Relaxed surfaces of Sr2GaRuO6 (C2/m)

Miller indices refer to the conventional cell with roughly a = 9.6 Å, b = 5.6 Å, c = 5.6 Å, beta = 125.5°. A slab's termination, or an adsorbate's site, needn't be the most stable one. Unless it was free, the lattice is the bulk crystal's, which may come from another functional.

A (11-2) slab (10 Ga, 60 O, 10 Ru and 20 Sr atoms), relaxed in r2SCAN with the first 34 atoms held:
100
Lattice="9.5428 0 0 3.222 10.5362 0 0 0 27.1392" pbc="T T F"
Ru 7.966 0.502 11.826
Ru 9.577 5.77 11.826
Sr 4.792 1.468 12.422
O 9.48 1.612 12.356
Sr 6.403 6.736 12.422
O 11.091 6.88 12.356
O 5.666 3.946 12.482
O 7.277 9.214 12.482
O 10.436 4.212 12.624
O 12.047 9.481 12.624
Ga 1.615 2.425 13.006
Ga 3.226 7.693 13.006
O 2.337 0.638 13.389
O 3.948 5.906 13.389
O 7.107 0.905 13.53
O 8.718 6.173 13.53
Sr 7.98 3.383 13.59
Sr 9.591 8.651 13.59
O 3.293 3.239 13.656
O 4.904 8.507 13.656
Ru 4.807 4.349 14.187
Ru 6.418 9.617 14.187
O 4.71 0.191 14.717
O 6.321 5.459 14.717
Sr 0.023 0.046 14.783
O 0.896 2.524 14.843
Sr 1.634 5.314 14.783
O 2.507 7.793 14.843
O 5.666 2.791 14.985
O 7.277 8.059 14.985
Ga 6.388 1.004 15.367
Ga 7.999 6.272 15.367
O 8.721 4.485 15.75
O 10.332 9.753 15.75
O 8.492 0.886 7.535
O 10.103 6.154 7.535
O 4.218 1.568 7.855
Sr 4.945 4.314 7.89
O 5.828 6.836 7.855
Sr 6.556 9.582 7.89
Ga 1.744 5.225 8.394
Ga 3.355 10.493 8.394
O 2.318 3.483 8.535
O 3.929 8.751 8.534
Sr 6.476 0.959 8.793
O 7.149 3.768 8.829
Sr 8.087 6.227 8.793
O 8.76 9.036 8.829
O 1.751 0.745 8.902
O 3.362 6.013 8.902
Ru 3.237 1.942 9.409
Ru 4.848 7.21 9.409
Sr 9.498 2.825 9.908
Sr 11.108 8.094 9.908
O 4.667 3.096 10.054
O 6.278 8.364 10.054
O 8.807 0.05 10.152
O 10.418 5.318 10.152
O 4.017 0.401 10.309
O 5.628 5.67 10.309
Ga 6.452 3.867 10.557
Ga 8.063 9.135 10.557
O 7.102 2.046 11.04
O 8.713 7.314 11.04
O 2.273 2.346 11.157
Sr 3.21 4.81 11.234
O 3.884 7.614 11.157
Sr 4.821 10.078 11.234
O 8.065 4.655 11.363
O 9.676 9.923 11.363
Sr 3.169 1.992 15.821
Sr 4.78 7.26 15.821
O 3.967 4.823 15.915
O 5.578 10.091 15.915
O 8.013 1.803 16.104
O 9.624 7.071 16.104
Ru 9.556 2.918 16.656
Ru 11.167 8.187 16.656
Sr 6.424 3.884 17.035
Sr 8.035 9.152 17.035
O 1.537 4.066 17.19
O 3.148 9.334 17.19
O 5.584 1.049 17.307
O 7.195 6.317 17.307
O 0.797 1.301 17.51
O 2.408 6.569 17.51
Ga 3.224 4.854 17.605
Ga 4.835 10.122 17.605
O 4.096 3.119 18
O 5.707 8.387 18
O 8.6 3.353 18.208
O 10.211 8.621 18.208
Sr 7.931 0.547 18.262
Sr 9.542 5.815 18.262
O 3.195 0.298 18.611
O 4.806 5.566 18.611
Ru 4.526 1.515 18.854
Ru 6.137 6.783 18.853
O 5.776 1.442 20.027
O 7.387 6.71 20.027

A (31-2) slab (10 Ga, 60 O, 10 Ru and 20 Sr atoms), relaxed in r2SCAN with the first 36 atoms held:
100
Lattice="9.5411 0 0 -3.2225 10.5421 0 0 0 27.0315" pbc="T T F"
Ga 4.771 4.26 11.618
Ga 3.16 9.531 11.618
O 6.303 3.137 12.159
Sr 1.599 3.295 12.215
O 4.692 8.408 12.159
Sr -0.012 8.566 12.215
O 2.478 0.819 12.251
O 0.867 6.09 12.251
O 7.248 0.56 12.42
O 5.636 5.831 12.42
Ru 7.962 2.335 12.798
Ru 6.351 7.606 12.798
O -0.864 4.109 13.175
O -2.475 9.38 13.175
O 3.906 3.85 13.345
O 2.294 9.121 13.345
Sr 4.785 1.375 13.381
O 0.081 1.533 13.437
Sr 3.174 6.646 13.381
O -1.53 6.804 13.437
Ga 1.612 0.409 13.978
Ga 0.001 5.68 13.978
O 1.533 4.557 14.519
O -0.079 9.828 14.519
O 7.249 2.239 14.611
Sr 6.37 4.715 14.575
O 5.638 7.51 14.611
Sr 4.758 9.986 14.575
O 2.477 1.98 14.781
O 0.866 7.251 14.781
Ru 3.192 3.755 15.158
Ru 1.581 9.026 15.158
O 5.518 0.258 15.536
O 3.907 5.529 15.536
O 0.747 -0.001 15.705
O -0.865 5.27 15.705
O 5.373 4.39 7.086
O 3.762 9.661 7.086
O 8.843 1.416 8.149
Ru 6.623 4.981 8.121
O 7.232 6.688 8.149
Ru 5.012 10.252 8.121
O 4.134 1.105 8.702
Sr 3.23 3.884 8.747
O 2.523 6.376 8.702
Sr 1.619 9.155 8.747
O 7.841 3.814 8.909
O 6.23 9.085 8.909
Ga -0.03 2.832 9.366
Ga -1.641 8.103 9.366
O 1.611 1.878 9.681
O 0 7.149 9.681
O 5.611 4.811 9.758
O 4 10.082 9.758
O 0.87 4.423 9.875
O -0.741 9.694 9.875
Sr 6.317 1.915 9.951
Sr 4.706 7.186 9.951
Ru 3.217 0.947 10.322
Ru 1.605 6.218 10.322
O 3.983 2.709 10.776
O 2.371 7.98 10.776
O 8.701 2.331 10.949
O 7.09 7.602 10.949
O 4.835 0.049 11.032
O 3.224 5.32 11.032
Sr -1.519 5.255 11.136
Sr -3.131 10.526 11.136
Sr -0.003 2.78 15.763
O 4.839 2.955 15.792
Sr -1.614 8.051 15.763
O 3.227 8.226 15.792
Ga 6.313 1.782 16.438
Ga 4.702 7.053 16.438
O 7.933 0.684 16.826
O 6.322 5.955 16.826
O 2.417 3.669 16.918
O 0.806 8.94 16.918
Sr 3.218 0.909 17.042
O 7.353 3.358 17.04
Sr 1.607 6.18 17.042
O 5.741 8.629 17.04
Ru 7.898 5.128 17.59
Ru 6.287 10.399 17.59
O 0.597 1.696 18.03
O -1.014 6.967 18.03
O 5.58 1.491 18.133
O 3.969 6.762 18.133
Sr 4.68 4.125 18.229
Sr 3.068 9.396 18.229
O 0.068 4.398 18.288
O -1.543 9.669 18.288
Ga 1.481 3.244 18.604
Ga -0.13 8.515 18.604
Sr 7.818 2.161 19.104
Sr 6.206 7.432 19.104
O 6.965 4.901 19.201
O 5.354 10.172 19.201
O 2.905 3.267 19.585
O 1.294 8.539 19.585
